Relaxed point defects in MgHgCd2S4 (I-42m)

Each is one defect in a periodic cell, named by the atoms that it adds and removes. Nearby atoms may have rearranged, and its site needn't be the most stable one. Unless it was free, the lattice is the bulk crystal's, which may come from another functional.

S in place of one Cd atom (Cd11Hg6Mg6S25, charge +4), relaxed in r2SCAN+rVV10:
48
Lattice="2.8998 -8.6994 -5.8218 2.8998 8.6994 -5.8218 8.6994 -2.8998 5.8218" pbc="T T T"
Cd 5.726 -2.951 -8.744
S 5.801 2.889 -8.727
Cd 8.795 -0.025 -8.546
S 4.639 1.693 -7.538
S 4.27 -4.395 -7.27
S 7.31 -1.59 -7.276
Hg 6.111 -5.494 -6.03
Hg 11.398 -0.379 -6.013
Mg 2.983 3.015 -5.932
Mg 3.014 -2.98 -5.807
Mg 8.73 -2.934 -5.775
Mg 8.679 2.758 -5.818
Hg 5.384 6.118 -5.558
Hg 6.095 -0.305 -5.545
S 13.154 -4.292 -4.429
S 4.242 -1.506 -4.369
S 4.31 4.266 -4.371
S 7.371 -4.309 -4.275
S 10.05 -1.505 -4.285
S 7.266 1.501 -4.347
S 4.096 -6.972 -4.09
Cd 11.552 -3.048 -3.003
Cd 5.757 -2.921 -2.968
Cd 2.891 0.117 -2.963
Cd 8.856 -5.84 -2.879
Cd 8.596 -0.021 -2.802
Cd 5.826 2.929 -2.832
Cd 11.376 3.116 -2.754
S 4.074 -4.65 -1.669
S 10.218 -10.161 -1.577
S 10.182 1.396 -1.458
S 7.3 -7.177 -1.376
S 7.088 -1.498 -1.405
S 1.327 -1.201 -1.448
S 4.389 1.393 -1.421
S 7.233 4.462 -1.43
S 10.299 -4.444 -1.335
Mg 11.463 -11.461 0.001
Hg 8.728 -2.882 -0.04
Mg 5.785 0.008 -0.008
Hg 8.674 2.922 -0.024
S 10.319 -1.378 1.23
S 7.153 -4.411 1.296
S 4.318 -1.332 1.406
S 7.219 1.389 1.369
S 10.428 -7.518 1.765
Cd 8.781 -0.029 2.716
Cd 5.766 -2.908 2.799

S in place of one Cd atom (Cd11Hg6Mg6S25, charge +2), loosely relaxed in r2SCAN+rVV10:
48
Lattice="2.8998 -8.6994 -5.8218 2.8998 8.6994 -5.8218 8.6994 -2.8998 5.8218" pbc="T T T"
Cd 5.745 -2.969 -8.723
Cd 8.806 -0.082 -8.551
S 5.868 2.674 -8.64
S 4.198 -4.343 -7.276
S 4.69 1.447 -7.314
S 7.336 -1.645 -7.243
Hg 5.992 -5.496 -6.011
Mg 3.008 2.923 -5.937
Mg 8.799 -2.918 -5.756
Mg 14.386 -2.775 -5.806
Mg 8.687 2.764 -5.825
Hg 5.358 6.081 -5.613
Hg 6.104 -0.277 -5.537
S 13.165 -4.32 -4.418
S 4.25 -1.515 -4.401
S 10.161 -1.41 -4.429
S 4.31 4.223 -4.365
S 7.342 -4.279 -4.321
S 7.344 1.475 -4.291
S 4.214 -7.206 -4.045
Cd 11.661 -2.852 -3.049
Cd 2.87 0.05 -2.964
Cd 8.806 -5.819 -2.91
Cd 5.669 -2.998 -2.947
Cd 8.626 5.825 -2.891
Cd 8.704 -0.117 -2.813
Cd 5.831 2.872 -2.827
S 4.122 -4.781 -1.592
S 10.148 -10.134 -1.458
S 10.257 -4.265 -1.525
S 7.054 -1.495 -1.455
S 1.272 -1.236 -1.466
S 10.253 1.374 -1.472
S 7.256 -7.164 -1.437
S 4.333 1.39 -1.4
S 7.231 4.371 -1.38
Mg 11.551 -5.717 -0.091
Hg 8.665 -2.928 -0.029
Mg 5.764 -0.014 -0.014
Hg 8.756 2.832 -0.007
Hg 8.868 -8.524 0.092
S 7.029 -4.329 1.324
S 10.273 -1.397 1.259
S 10.175 -6.921 1.426
S 4.318 -1.4 1.388
S 7.203 1.357 1.381
Cd 8.551 -5.682 2.839
Cd 8.716 -0.098 2.792

S in place of one Cd atom (Cd11Hg6Mg6S25, charge +3, atomic moments summing to 0.7 μB), loosely relaxed in r2SCAN+rVV10:
48
Lattice="2.8998 -8.6994 -5.8218 2.8998 8.6994 -5.8218 8.6994 -2.8998 5.8218" pbc="T T T"
Cd 5.744 -2.974 -8.732
S 5.871 2.747 -8.636
Cd 8.797 -0.074 -8.54
S 4.685 1.545 -7.393
S 4.225 -4.373 -7.279
S 7.324 -1.635 -7.25
Hg 6.056 -5.484 -6.041
Mg 2.99 2.961 -5.915
Mg 8.786 -2.923 -5.764
Mg 14.367 -2.792 -5.818
Mg 8.699 2.766 -5.796
Hg 6.108 -0.266 -5.558
Hg 5.373 6.092 -5.582
S 13.161 -4.32 -4.413
S 4.254 -1.5 -4.396
S 10.128 -1.441 -4.378
S 4.321 4.232 -4.361
S 7.354 -4.288 -4.311
S 7.324 1.479 -4.302
S 4.155 -7.13 -4.02
Cd 5.707 -2.961 -2.966
Cd 11.627 -2.918 -3.036
Cd 2.869 0.066 -2.961
Cd 8.83 -5.82 -2.916
Cd 11.457 3.015 -2.901
Cd 8.632 5.796 -2.924
Cd 8.672 -0.093 -2.801
Cd 5.829 2.878 -2.821
S 4.137 -4.748 -1.602
S 10.165 -10.158 -1.496
S 10.259 -4.32 -1.457
S 1.295 -1.238 -1.454
S 10.228 1.378 -1.46
S 7.268 -7.158 -1.423
S 7.054 -1.491 -1.437
S 4.345 1.379 -1.405
S 7.228 4.385 -1.389
Mg 11.638 -5.751 -0.085
Hg 8.761 -8.683 0.006
Hg 8.671 -2.888 -0.037
Mg 5.762 -0.007 -0.002
Hg 8.729 2.856 -0.003
S 7.098 -4.361 1.333
S 10.285 -1.396 1.254
S 10.092 -7.016 1.356
S 4.319 -1.383 1.406
S 7.21 1.359 1.381
Cd 8.732 -0.091 2.771

S in place of one Cd atom (Cd11Hg6Mg6S25, charge +1, atomic moments summing to 0.7 μB), loosely relaxed in r2SCAN+rVV10:
48
Lattice="2.8998 -8.6994 -5.8218 2.8998 8.6994 -5.8218 8.6994 -2.8998 5.8218" pbc="T T T"
Cd 5.731 -2.881 -8.688
Cd 8.854 -0.157 -8.569
S 4.204 -4.299 -7.248
S 7.242 -1.495 -7.21
S 4.213 1.563 -7.231
Hg 6.001 -5.558 -6.07
Hg 5.664 0.099 -5.866
Mg 8.728 -2.839 -5.829
Mg 8.737 2.726 -5.837
Hg 11.726 0.053 -5.615
Hg 5.398 6.033 -5.554
S 7.393 -4.292 -4.415
S 13.12 -4.229 -4.365
S 4.259 -1.514 -4.419
S 10.09 -1.474 -4.381
S 7.285 1.453 -4.403
S 4.596 -7.217 -4.325
S 4.233 4.244 -4.329
Cd 5.821 -2.885 -3.057
S 3.439 -6.015 -3.035
Cd 2.887 0.002 -2.957
Cd 8.723 -5.85 -2.921
Cd 11.575 -2.858 -2.872
Cd 8.659 -0.04 -2.873
Cd 5.867 2.889 -2.91
Cd 11.502 2.917 -2.896
Cd 8.724 5.766 -2.891
S 4.465 -4.768 -1.785
S 10.182 -4.413 -1.455
S 4.403 1.375 -1.47
S 10.163 -10.175 -1.394
S 7.309 -7.273 -1.397
S 7.123 -1.474 -1.438
S 1.309 -1.289 -1.423
S 10.125 1.421 -1.405
S 7.181 4.428 -1.419
Mg 11.518 -5.792 0.022
Hg 8.692 -2.942 -0.016
Mg 5.788 -0.012 -0.034
Mg 11.516 0.012 -0.006
Hg 8.697 2.965 0.046
Mg 11.563 -11.482 0.057
S 7.113 -4.426 1.361
S 4.405 -1.465 1.375
S 10.152 -1.415 1.418
S 7.187 1.373 1.383
S 10.212 -7.103 1.549
Cd 8.647 -0.034 2.89

Mg in place of one S atom (Cd12Hg6Mg7S23, charge +2), relaxed in r2SCAN+rVV10:
48
Lattice="2.8998 -8.6994 -5.8218 2.8998 8.6994 -5.8218 8.6994 -2.8998 5.8218" pbc="T T T"
Cd 5.86 -2.943 -8.718
Cd 8.903 -0.21 -8.492
S 4.504 1.567 -7.409
S 4.204 -4.269 -7.26
S 7.25 -1.49 -7.19
Mg 2.933 -2.69 -5.868
Mg 3.031 2.862 -5.921
Mg 8.619 -2.987 -5.809
Hg 11.315 0.004 -5.759
Hg 5.786 0.117 -5.718
Mg 8.711 2.923 -5.748
Hg 5.755 5.637 -5.75
Hg 5.423 -6.301 -4.928
S 7.216 -4.393 -4.419
S 13.123 -4.348 -4.368
S 10.031 -1.569 -4.366
S 4.324 -1.434 -4.348
S 7.287 1.589 -4.3
S 4.3 4.196 -4.326
Cd 3.29 -5.821 -2.94
Cd 8.787 -5.681 -2.94
Cd 5.894 -2.853 -2.941
Cd 11.68 -2.845 -2.917
Cd 8.69 0.031 -2.895
Cd 2.997 0.109 -2.827
Cd 5.731 2.854 -2.688
S 10.278 -10.156 -1.461
S 7.216 -7.102 -1.458
S 1.521 -1.507 -1.499
S 10.285 1.38 -1.456
S 4.525 -4.33 -1.379
S 10.208 -4.266 -1.44
S 7.163 -1.31 -1.409
S 7.251 4.445 -1.4
S 4.176 1.561 -1.167
Mg 11.305 5.317 -0.402
Mg 11.663 -8.728 -0.134
Mg 5.701 0.067 -0.053
Hg 8.668 -2.791 -0.02
Hg 8.721 2.832 -0.036
S 10.345 -7.299 1.323
S 10.331 -1.42 1.347
S 7.302 -4.409 1.439
S 4.361 -1.39 1.389
S 7.133 1.426 1.366
Cd 8.823 0.098 2.593
Cd 5.742 -2.969 2.776
Cd 8.785 -5.878 2.855

Mg in place of one S atom (Cd12Hg6Mg7S23, charge +4), relaxed in r2SCAN+rVV10:
48
Lattice="2.8998 -8.6994 -5.8218 2.8998 8.6994 -5.8218 8.6994 -2.8998 5.8218" pbc="T T T"
Cd 5.76 -3.105 -8.668
Cd 9.071 -0.472 -8.43
Cd 5.16 3.164 -8.161
S 7.268 -1.658 -7.253
S 4.142 1.282 -7.086
S 4.328 -4.455 -6.966
Hg 6.641 -5.792 -6.163
Mg 8.672 -2.965 -5.751
Hg 5.927 -0.07 -5.819
Hg 11.639 -0.1 -5.824
Hg 5.583 5.765 -5.667
S 4.267 -1.659 -4.482
S 7.379 1.466 -4.511
Mg 4.45 -4.241 -4.388
S 10.082 -1.506 -4.439
S 4.267 4.125 -4.36
S 13.121 -4.441 -4.294
S 7.051 -4.246 -4.325
Cd 8.606 -5.811 -2.963
Cd 11.566 -2.928 -3.027
Cd 2.826 -0.095 -3.028
Cd 8.812 0.077 -2.962
Cd 5.969 2.843 -3
Cd 8.667 5.633 -2.954
Cd 5.735 -2.391 -2.525
S 4.434 -4.469 -1.776
S 10.004 -4.276 -1.569
S 4.578 1.121 -1.629
S 10.154 -10.333 -1.451
S 7.246 -7.288 -1.465
S 1.432 -1.542 -1.524
S 10.321 1.408 -1.455
S 7.166 4.328 -1.364
S 7.414 -1.235 -1.3
Mg 11.42 -5.638 -0.31
Mg 11.266 5.309 -0.313
Mg 5.772 -5.852 -0.199
Hg 8.714 2.788 -0.013
Mg 11.461 -0.101 0.063
Mg 5.911 -0.001 0.118
Hg 8.672 -2.947 0.162
S 10.424 -7.282 1.316
S 7.132 -4.534 1.337
S 4.425 -1.537 1.309
S 10.112 -1.406 1.539
S 7.231 1.414 1.535
Cd 8.726 -5.885 2.717
Cd 8.666 -0.022 3.057

Mg in place of one S atom (Cd12Hg6Mg7S23, charge -2), relaxed in r2SCAN+rVV10:
48
Lattice="2.8998 -8.6994 -5.8218 2.8998 8.6994 -5.8218 8.6994 -2.8998 5.8218" pbc="T T T"
Cd 7.695 0.323 -8.86
Cd 5.852 -2.746 -8.671
S 4.207 -4.083 -7.384
S 4.239 1.567 -7.177
S 7.307 -1.52 -7.038
Hg 5.715 0.01 -5.78
Mg 8.654 -2.972 -5.686
Mg 3.056 -8.436 -5.569
Hg 5.944 5.814 -5.631
Hg 4.688 -6.017 -5.41
S 7.167 -4.474 -4.54
S 13.155 -4.133 -4.364
S 4.23 -1.581 -4.401
S 10.131 -1.513 -4.405
S 7.283 1.559 -4.374
S 4.275 4.34 -4.325
Cd 3.159 -5.988 -2.964
Cd 8.513 -5.867 -2.962
Cd 5.83 -3.021 -3.001
Cd 2.924 0.029 -3.01
Cd 8.788 0.068 -2.976
Cd 11.566 -2.872 -2.818
Cd 5.792 2.943 -2.847
S 6.953 -7.283 -1.552
S 7.338 -1.491 -1.586
S 10.103 -4.471 -1.479
S 4.386 -4.33 -1.363
S 4.53 1.237 -1.434
S 10.2 1.491 -1.402
S 7.191 4.475 -1.409
S 10.25 -10.162 -1.32
S 1.445 -1.253 -1.321
Hg 8.595 -8.525 -0.096
Mg 6.122 -0.063 -0.122
Mg 5.795 -5.791 -0.029
Mg 11.494 -5.84 -0.018
Hg 8.719 -2.949 0.016
Mg 11.567 0.08 0.035
Hg 8.743 3.043 0.104
Mg 3.036 0.204 0.215
S 10.164 -1.351 1.431
S 4.647 -1.209 1.439
S 7.235 1.441 1.401
S 10.167 -7.234 1.492
S 7.176 -4.403 1.471
Cd 8.788 -5.734 2.956
Cd 5.866 -2.834 2.995
Cd 8.69 0.061 2.973

Mg in place of one S atom (Cd12Hg6Mg7S23, charge -4), relaxed in r2SCAN+rVV10:
48
Lattice="2.8998 -8.6994 -5.8218 2.8998 8.6994 -5.8218 8.6994 -2.8998 5.8218" pbc="T T T"
Mg 6.206 0.029 -11.194
Cd 8.149 -0.116 -9.255
Cd 6.015 2.155 -8.906
Cd 5.829 -2.923 -8.528
S 3.983 -4.128 -7.252
S 7.4 -1.579 -7.104
S 4.244 1.428 -7.035
Hg 6.004 0.043 -5.768
Mg 8.785 -2.909 -5.662
Mg 2.948 2.937 -5.717
Hg 5.261 -6.578 -5.543
S 7.203 -4.351 -4.589
S 10.244 -1.39 -4.488
S 4.41 -1.36 -4.385
S 13.18 -4.318 -4.292
S 7.464 1.571 -4.321
S 4.323 4.336 -4.292
S 2.023 -3.778 -4.034
Cd 8.474 -5.84 -3.029
Cd 5.683 -3.12 -3.016
Cd 11.637 -2.784 -2.948
Cd 8.786 -0.115 -2.919
Cd 5.873 2.917 -2.862
Cd 2.927 -0.038 -2.793
Cd 11.661 2.868 -2.847
S 6.58 -7.101 -1.922
S 10.046 -4.324 -1.602
S 7.154 -1.498 -1.526
S 4.551 1.349 -1.468
S 4.286 -4.536 -1.447
S 10.218 1.359 -1.374
S 7.279 4.425 -1.359
S 1.426 -1.421 -1.289
Hg 8.767 -7.998 -0.649
Mg 5.807 -5.783 -0.089
Mg 5.818 -0.101 -0.052
Mg 11.53 -5.402 -0.034
Hg 3.085 -2.855 -0.016
Hg 8.66 -2.888 0.01
Hg 8.758 2.92 0.149
Mg 11.222 -8.516 0.209
S 7.229 -4.492 1.425
S 10.233 -1.426 1.447
S 7.145 1.345 1.392
S 4.603 -1.453 1.546
Cd 8.671 -0.024 2.865
Cd 5.984 -2.897 3.054
S 7.789 -1.813 4.436

Mg in place of one S atom (Cd12Hg6Mg7S23, charge +3, atomic moments summing to 0.5 μB), loosely relaxed in r2SCAN+rVV10:
48
Lattice="2.8998 -8.6994 -5.8218 2.8998 8.6994 -5.8218 8.6994 -2.8998 5.8218" pbc="T T T"
Cd 5.874 -2.935 -8.749
Cd 8.947 -0.283 -8.407
Cd 5.625 3.255 -8.31
S 4.194 -4.287 -7.283
S 4.344 1.47 -7.254
S 7.234 -1.523 -7.174
Mg 2.937 -2.698 -5.874
Mg 3.042 -5.875 -5.84
Mg 8.66 -2.964 -5.806
Hg 11.288 -0.023 -5.775
Mg 2.923 2.849 -5.82
Hg 5.851 0.098 -5.675
Hg 5.778 5.722 -5.674
Hg 5.811 -5.95 -5.62
S 7.271 -4.323 -4.364
S 13.121 -4.348 -4.354
S 4.33 -1.461 -4.387
S 10.036 -1.565 -4.346
S 7.366 1.558 -4.332
S 4.308 4.203 -4.344
Cd 8.78 -5.748 -2.941
Cd 11.634 -2.893 -2.927
Cd 5.841 -2.832 -2.933
Cd 2.933 0.024 -2.912
Cd 8.709 0.017 -2.858
Cd 5.858 2.907 -2.811
S 7.221 -7.118 -1.462
S 10.19 -4.329 -1.451
S 1.516 -1.536 -1.499
S 10.282 -10.145 -1.385
S 7.179 -1.348 -1.42
S 4.359 1.427 -1.401
S 10.292 1.384 -1.439
S 7.276 4.458 -1.396
S 4.524 -4.302 -1.346
Mg 11.268 5.26 -0.431
Hg 8.683 -2.831 -0.062
Mg 5.835 -5.785 0.047
Mg 5.767 0.024 -0.04
Hg 8.728 2.838 -0.03
S 10.33 -7.295 1.306
S 7.292 -4.402 1.422
S 4.399 -1.366 1.422
S 10.238 -1.444 1.397
S 7.147 1.427 1.355
Cd 8.717 0.032 2.651
Cd 8.732 -5.858 2.847
Cd 5.781 -2.96 2.79

Mg in place of one S atom (Cd12Hg6Mg7S23, charge +1, atomic moments summing to 0.5 μB), relaxed in r2SCAN+rVV10:
48
Lattice="2.8998 -8.6994 -5.8218 2.8998 8.6994 -5.8218 8.6994 -2.8998 5.8218" pbc="T T T"
Cd 5.869 -2.904 -8.713
Cd 8.516 0.232 -8.654
S 4.476 1.549 -7.375
S 4.144 -4.194 -7.318
S 7.304 -1.493 -7.214
Mg 2.975 -5.786 -5.964
Mg 3.037 2.884 -5.916
Mg 8.622 -2.983 -5.806
Hg 5.796 0.031 -5.768
Hg 11.359 0.052 -5.66
Hg 5.866 5.713 -5.708
Hg 5.44 -6.415 -5.187
S 7.194 -4.427 -4.465
S 13.131 -4.317 -4.393
S 4.309 4.247 -4.352
S 10.036 -1.587 -4.344
S 4.325 -1.462 -4.337
S 7.301 1.555 -4.34
Cd 3.591 -6.223 -2.857
Cd 8.737 -5.698 -2.936
Cd 5.868 -2.935 -2.943
Cd 11.674 -2.867 -2.884
Cd 8.668 0.009 -2.889
Cd 2.967 0.085 -2.864
Cd 5.77 2.874 -2.774
S 10.283 -10.129 -1.459
S 1.523 -1.513 -1.496
S 10.271 1.372 -1.463
S 7.267 -7.113 -1.383
S 4.502 -4.379 -1.362
S 10.184 -4.299 -1.421
S 7.137 -1.356 -1.413
S 7.24 4.444 -1.41
S 4.265 1.506 -1.265
Mg 11.361 5.388 -0.39
Mg 11.588 -5.615 0.012
Hg 8.647 -2.824 -0.006
Mg 5.693 0.013 -0.024
Hg 8.719 2.853 -0.045
Mg 5.861 -5.755 0.098
S 10.318 -1.405 1.334
S 7.122 1.437 1.344
S 10.463 -7.372 1.461
S 7.273 -4.364 1.531
S 4.264 -1.249 1.509
Cd 8.799 0.104 2.59
Cd 8.812 -5.908 2.849
Cd 5.685 -2.847 2.821

Mg in place of one S atom (Cd12Hg6Mg7S23, charge -1, atomic moments summing to 0.5 μB), relaxed in r2SCAN+rVV10:
48
Lattice="2.8998 -8.6994 -5.8218 2.8998 8.6994 -5.8218 8.6994 -2.8998 5.8218" pbc="T T T"
Cd 5.857 -2.734 -8.69
Cd 7.833 0.509 -8.69
S 4.18 -4.034 -7.373
S 4.236 1.557 -7.174
S 7.329 -1.48 -7.104
Hg 4.758 -6.109 -5.765
Hg 5.72 0.004 -5.786
Mg 2.974 -8.385 -5.65
Mg 8.615 -2.969 -5.706
Hg 5.956 5.678 -5.656
S 7.092 -4.486 -4.594
S 13.169 -4.108 -4.371
S 4.232 -1.563 -4.396
S 10.095 -1.524 -4.391
S 7.292 1.553 -4.381
S 4.276 4.322 -4.303
Cd 3.133 -6.052 -3.003
Cd 8.508 -5.813 -3.012
Cd 5.838 -3.003 -3.011
Cd 2.923 0.026 -2.993
Cd 8.768 0.069 -2.947
Cd 11.562 -2.873 -2.816
Cd 5.811 2.914 -2.833
Cd 8.733 5.846 -2.813
S 7.323 -1.5 -1.563
S 7.046 -7.224 -1.491
S 10.082 -4.454 -1.486
S 10.19 -10.104 -1.361
S 4.409 -4.39 -1.42
S 4.537 1.217 -1.42
S 10.211 1.481 -1.382
S 7.181 4.46 -1.386
S 1.468 -1.255 -1.244
Mg 6.096 -0.094 -0.086
Hg 8.585 -8.552 0.006
Mg 5.828 -5.762 0.017
Mg 11.471 -5.789 -0.006
Hg 8.727 -2.934 0.029
Mg 11.571 0.056 0.052
Hg 8.763 3.045 0.096
Mg 3.024 0.164 0.212
S 4.553 -1.273 1.427
S 7.216 1.463 1.382
S 10.241 -7.253 1.527
S 7.222 -4.397 1.525
S 10.159 -1.347 1.466
Cd 8.667 0.103 2.947
Cd 8.815 -5.767 2.998

Hg in place of one S atom (Cd12Hg7Mg6S23, charge +2), relaxed in r2SCAN+rVV10:
48
Lattice="2.8998 -8.6994 -5.8218 2.8998 8.6994 -5.8218 8.6994 -2.8998 5.8218" pbc="T T T"
Cd 5.784 -2.881 -8.807
Cd 5.524 3.212 -8.471
Cd 8.948 -0.265 -8.432
S 4.263 -4.278 -7.292
S 7.225 -1.531 -7.216
S 4.271 1.489 -7.246
Hg 6.118 -5.455 -6.156
Mg 2.923 -2.841 -5.859
Mg 8.686 -2.89 -5.794
Hg 11.519 -0.013 -5.78
Hg 5.807 0.067 -5.751
Hg 5.728 5.756 -5.782
Hg 4.287 -7.28 -4.416
S 13.058 -4.266 -4.393
S 4.289 -1.473 -4.419
S 10.043 -1.472 -4.38
S 7.329 1.535 -4.397
S 4.269 4.26 -4.39
S 7.303 -4.27 -4.336
Cd 2.871 0.027 -2.975
Cd 8.755 -5.796 -2.917
Cd 11.544 -2.866 -2.923
Cd 5.782 -2.809 -2.916
Cd 8.692 0.049 -2.869
Cd 5.839 2.916 -2.921
S 10.119 -10.139 -1.496
S 1.422 -1.424 -1.49
S 4.391 1.389 -1.463
S 7.2 -7.139 -1.437
S 10.196 -4.379 -1.433
S 4.426 -4.347 -1.432
S 7.182 -1.357 -1.426
S 10.233 1.456 -1.448
S 7.182 4.461 -1.438
Mg 11.222 5.471 -0.407
Mg 5.784 -5.775 -0.009
Hg 8.679 -2.879 -0.03
Mg 5.807 0.039 -0.012
Mg 11.556 0.006 -0.018
Hg 8.651 2.892 -0.04
S 10.218 -7.191 1.329
S 4.337 -1.351 1.348
S 7.179 -4.374 1.394
S 10.18 -1.387 1.392
S 7.194 1.41 1.408
Cd 8.693 -5.797 2.805
Cd 5.745 -2.879 2.812
Cd 8.699 -0.006 2.859

Hg in place of one S atom (Cd12Hg7Mg6S23, charge -2), loosely relaxed in r2SCAN+rVV10:
48
Lattice="2.8998 -8.6994 -5.8218 2.8998 8.6994 -5.8218 8.6994 -2.8998 5.8218" pbc="T T T"
Cd 5.737 -2.944 -8.676
Cd 6.189 2.425 -8.56
S 7.321 -1.446 -7.381
S 4.206 1.479 -7.189
S 4.367 -4.369 -7.149
Mg 8.782 -2.726 -5.938
Hg 5.752 -0.129 -5.874
Mg 2.981 -3.01 -5.754
Hg 4.018 -7.084 -5.467
Hg 6.513 -6.101 -4.936
S 7.323 1.475 -4.533
S 4.223 4.35 -4.469
S 12.982 -4.366 -4.427
S 10.189 -1.387 -4.449
S 4.284 -1.53 -4.341
S 7.711 -3.816 -4.112
Cd 5.775 2.876 -3.1
Cd 8.621 -0.043 -2.966
Cd 5.442 -8.048 -2.921
Cd 11.55 -2.882 -2.921
Cd 2.861 0.047 -2.913
Cd 8.808 -5.702 -2.808
Cd 5.801 -2.855 -2.818
S 9.9 -10.198 -1.697
S 1.259 -1.441 -1.594
S 4.494 1.384 -1.615
S 10.128 1.4 -1.491
S 7.112 4.409 -1.539
S 4.364 -4.316 -1.352
S 7.339 -7.136 -1.344
S 10.318 -4.388 -1.266
S 7.171 -1.313 -1.309
Mg 11.097 5.54 -0.428
Mg 5.827 -5.765 -0.06
Hg 8.531 2.853 -0.065
Hg 8.675 -2.889 0.009
Hg 2.824 -2.773 -0.026
Mg 11.521 0.031 -0.028
Mg 5.659 0.077 0.019
Hg 8.907 -8.582 0.073
S 10.155 -1.344 1.433
S 4.07 -1.122 1.444
S 7.144 -4.388 1.451
S 7.147 1.386 1.468
S 10.469 -7.366 1.615
Cd 5.478 -2.823 2.631
Cd 8.708 -5.958 2.753
Cd 8.72 0.036 3.012

Hg in place of one S atom (Cd12Hg7Mg6S23, charge -4), loosely relaxed in r2SCAN+rVV10:
48
Lattice="2.8998 -8.6994 -5.8218 2.8998 8.6994 -5.8218 8.6994 -2.8998 5.8218" pbc="T T T"
Cd 7.864 -0.147 -9.346
Cd 5.896 -2.811 -8.781
S 4.016 -3.897 -7.542
S 4.312 1.539 -7.253
S 7.36 -1.564 -7.141
Hg 4.03 -6.072 -5.877
Hg 5.76 -0.051 -5.867
Mg 8.855 -2.839 -5.779
Mg 3.014 -8.649 -5.713
Hg 6.407 -6.599 -4.514
S 13.071 -4.257 -4.454
S 7.328 1.492 -4.461
S 4.269 4.323 -4.476
S 4.267 -1.498 -4.354
S 10.23 -1.416 -4.376
S 7.571 -3.981 -4.166
Cd 3.452 -6.445 -3.073
Cd 5.76 2.876 -3.017
Cd 11.617 -2.907 -2.864
Cd 8.657 -0.05 -2.941
Cd 2.847 0.052 -2.906
Cd 8.636 5.771 -2.928
Cd 8.707 -5.771 -2.752
Cd 5.765 -2.912 -2.846
S 4.348 1.477 -1.551
S 4.356 -4.514 -1.508
S 1.295 -1.361 -1.502
S 10.143 1.393 -1.454
S 7.137 4.36 -1.463
S 10.154 -10.311 -1.432
S 7.192 -7.318 -1.435
S 7.047 -1.248 -1.378
S 10.154 -4.277 -1.295
Mg 5.824 -5.858 -0.117
Hg 2.987 -2.836 -0.123
Mg 11.58 0.024 -0.051
Hg 8.848 -8.491 0.007
Hg 8.532 -2.773 0.018
Mg 5.548 0.111 0.026
Mg 11.519 -5.741 0.07
Hg 8.624 2.88 0.085
S 7.126 -4.449 1.384
S 10.162 -1.327 1.398
S 7.072 1.367 1.445
S 4.359 -1.387 1.513
S 10.357 -7.231 1.592
Cd 8.686 -5.841 2.855
Cd 8.609 -0.01 2.916

Hg in place of one S atom (Cd12Hg7Mg6S23, charge -1, atomic moments summing to 0.6 μB), relaxed in r2SCAN+rVV10:
48
Lattice="2.8998 -8.6994 -5.8218 2.8998 8.6994 -5.8218 8.6994 -2.8998 5.8218" pbc="T T T"
Cd 5.76 -2.931 -8.674
Cd 6.108 2.594 -8.647
S 7.334 -1.345 -7.432
S 4.281 1.492 -7.238
S 4.409 -4.379 -7.119
Mg 8.761 -2.698 -5.97
Hg 5.69 5.838 -5.867
Mg 3.004 -2.964 -5.778
Hg 5.778 -0.098 -5.835
Hg 3.837 -6.98 -5.515
Hg 6.423 -6.145 -4.839
S 7.289 1.501 -4.452
S 13 -4.371 -4.415
S 10.155 -1.408 -4.434
S 4.231 4.315 -4.431
S 4.298 -1.497 -4.325
S 7.633 -3.91 -4.229
Cd 8.378 5.831 -3.187
Cd 5.577 -8.139 -3.032
Cd 5.729 2.864 -2.981
Cd 11.573 -2.87 -2.932
Cd 8.648 -0.012 -2.941
Cd 2.884 0.068 -2.877
Cd 8.808 -5.683 -2.792
Cd 5.829 -2.856 -2.836
S 9.91 -10.204 -1.735
S 1.286 -1.435 -1.573
S 10.156 1.408 -1.464
S 7.121 4.411 -1.504
S 4.406 -4.355 -1.381
S 4.409 1.431 -1.443
S 7.305 -7.127 -1.345
S 10.325 -4.359 -1.287
S 7.208 -1.343 -1.33
Mg 11.057 5.488 -0.464
Hg 8.844 -8.644 0.027
Mg 5.819 -5.784 -0.004
Mg 5.717 0.026 0.011
Mg 11.565 0.013 -0.044
Hg 8.537 2.84 -0.037
Hg 8.701 -2.891 0.062
S 10.195 -1.338 1.441
S 4.107 -1.211 1.369
S 10.417 -7.33 1.527
S 7.162 -4.393 1.454
S 7.134 1.389 1.485
Cd 8.715 -5.946 2.77
Cd 8.742 0.064 2.993

Cd in place of one S atom (Cd13Hg6Mg6S23, charge +4), loosely relaxed in r2SCAN+rVV10:
48
Lattice="2.8998 -8.6994 -5.8218 2.8998 8.6994 -5.8218 8.6994 -2.8998 5.8218" pbc="T T T"
Cd 5.967 -2.88 -8.795
Cd 8.952 -0.326 -8.385
Cd 5.501 3.328 -8.264
S 4.305 -4.396 -7.228
S 4.369 1.468 -7.195
S 7.259 -1.551 -7.116
Hg 6.365 -5.52 -6.087
Mg 3.034 -2.726 -5.835
Mg 2.935 2.838 -5.776
Mg 8.754 -2.914 -5.745
Hg 11.049 0.127 -5.693
Hg 5.71 5.734 -5.708
Hg 5.89 0.115 -5.642
S 4.363 -1.434 -4.371
S 13.119 -4.365 -4.314
S 7.341 -4.238 -4.279
S 10.115 -1.558 -4.254
S 7.469 1.518 -4.34
S 4.343 4.173 -4.312
Cd 8.527 5.642 -3.152
Cd 8.855 -5.752 -2.939
Cd 5.801 -2.8 -2.882
Cd 2.863 -0.035 -2.928
Cd 5.948 2.849 -2.864
Cd 11.511 2.901 -2.914
Cd 11.696 -2.908 -2.846
Cd 8.715 -0.015 -2.779
S 10.094 -10.247 -1.501
S 7.194 -7.075 -1.542
S 1.44 -1.499 -1.462
S 4.42 1.331 -1.494
S 10.263 -4.392 -1.423
S 4.475 -4.291 -1.36
S 7.197 -1.391 -1.373
S 10.293 1.368 -1.383
S 7.261 4.421 -1.371
Mg 11.115 5.232 -0.47
Cd 11.439 -8.757 -0.103
Hg 8.721 -2.908 -0.082
Mg 5.809 -5.771 -0.01
Mg 5.793 0 -0.007
Hg 8.736 2.829 -0.003
S 10.259 -7.165 1.377
S 7.254 -4.412 1.376
S 10.24 -1.485 1.376
S 4.332 -1.355 1.382
S 7.177 1.403 1.379
Cd 8.685 -0.088 2.624
